Relaxed crystal structures

Bi3Te2Se (P-3m1), relaxed in rev-vdW-DF2:
{"group": "P-3m1", "cell": {"a": 4.378, "c": 24.052}, "sites": [["Bi", "2c", 0, 0, 0.1315], ["Bi", "2d", "1/3", "2/3", 0.2828], ["Bi", "2d", "1/3", "2/3", 0.5356], ["Te", "2c", 0, 0, 0.3564], ["Te", "2d", "1/3", "2/3", 0.0588], ["Se", "2d", "1/3", "2/3", 0.7923]]}

Sb3Te2Se (P-3m1), relaxed in rev-vdW-DF2:
{"group": "P-3m1", "cell": {"a": 4.258, "c": 23.693}, "sites": [["Sb", "2c", 0, 0, 0.1336], ["Sb", "2d", "1/3", "2/3", 0.2832], ["Sb", "2d", "1/3", "2/3", 0.5334], ["Te", "2c", 0, 0, 0.3569], ["Te", "2d", "1/3", "2/3", 0.0603], ["Se", "2d", "1/3", "2/3", 0.7913]]}

Bi3SeS2 (P-3m1), relaxed in rev-vdW-DF2:
{"group": "P-3m1", "cell": {"a": 4.168, "c": 22.619}, "sites": [["Bi", "2c", 0, 0, 0.1162], ["Bi", "2d", "1/3", "2/3", 0.2866], ["Bi", "2d", "1/3", "2/3", 0.5407], ["S", "2c", 0, 0, 0.3497], ["S", "2d", "1/3", "2/3", 0.056], ["Se", "2d", "1/3", "2/3", 0.797]]}

Bi3SeS2 (P-3m1), relaxed in r2SCAN+D4:
{"group": "P-3m1", "cell": {"a": 4.14, "c": 23.184}, "sites": [["Bi", "2c", 0, 0, 0.1174], ["Bi", "2d", "1/3", "2/3", 0.2838], ["Bi", "2d", "1/3", "2/3", 0.539], ["S", "2c", 0, 0, 0.344], ["S", "2d", "1/3", "2/3", 0.0594], ["Se", "2d", "1/3", "2/3", 0.7982]]}

Sb3Te2S (P-3m1), relaxed in rev-vdW-DF2:
{"group": "P-3m1", "cell": {"a": 4.211, "c": 23.535}, "sites": [["Sb", "2c", 0, 0, 0.137], ["Sb", "2d", "1/3", "2/3", 0.2769], ["Sb", "2d", "1/3", "2/3", 0.5339], ["Te", "2c", 0, 0, 0.3517], ["Te", "2d", "1/3", "2/3", 0.0626], ["S", "2d", "1/3", "2/3", 0.7927]]}

Bi3Te2S (P-3m1), relaxed in rev-vdW-DF2:
{"group": "P-3m1", "cell": {"a": 4.333, "c": 23.85}, "sites": [["Bi", "2c", 0, 0, 0.1346], ["Bi", "2d", "1/3", "2/3", 0.2768], ["Bi", "2d", "1/3", "2/3", 0.5362], ["Te", "2c", 0, 0, 0.3516], ["Te", "2d", "1/3", "2/3", 0.0606], ["S", "2d", "1/3", "2/3", 0.7936]]}

Bi3TeSe2 (P-3m1), relaxed in rev-vdW-DF2:
{"group": "P-3m1", "cell": {"a": 4.32, "c": 23.428}, "sites": [["Bi", "2c", 0, 0, 0.1158], ["Bi", "2d", "1/3", "2/3", 0.2943], ["Bi", "2d", "1/3", "2/3", 0.5372], ["Se", "2c", 0, 0, 0.3594], ["Se", "2d", "1/3", "2/3", 0.0523], ["Te", "2d", "1/3", "2/3", 0.7942]]}
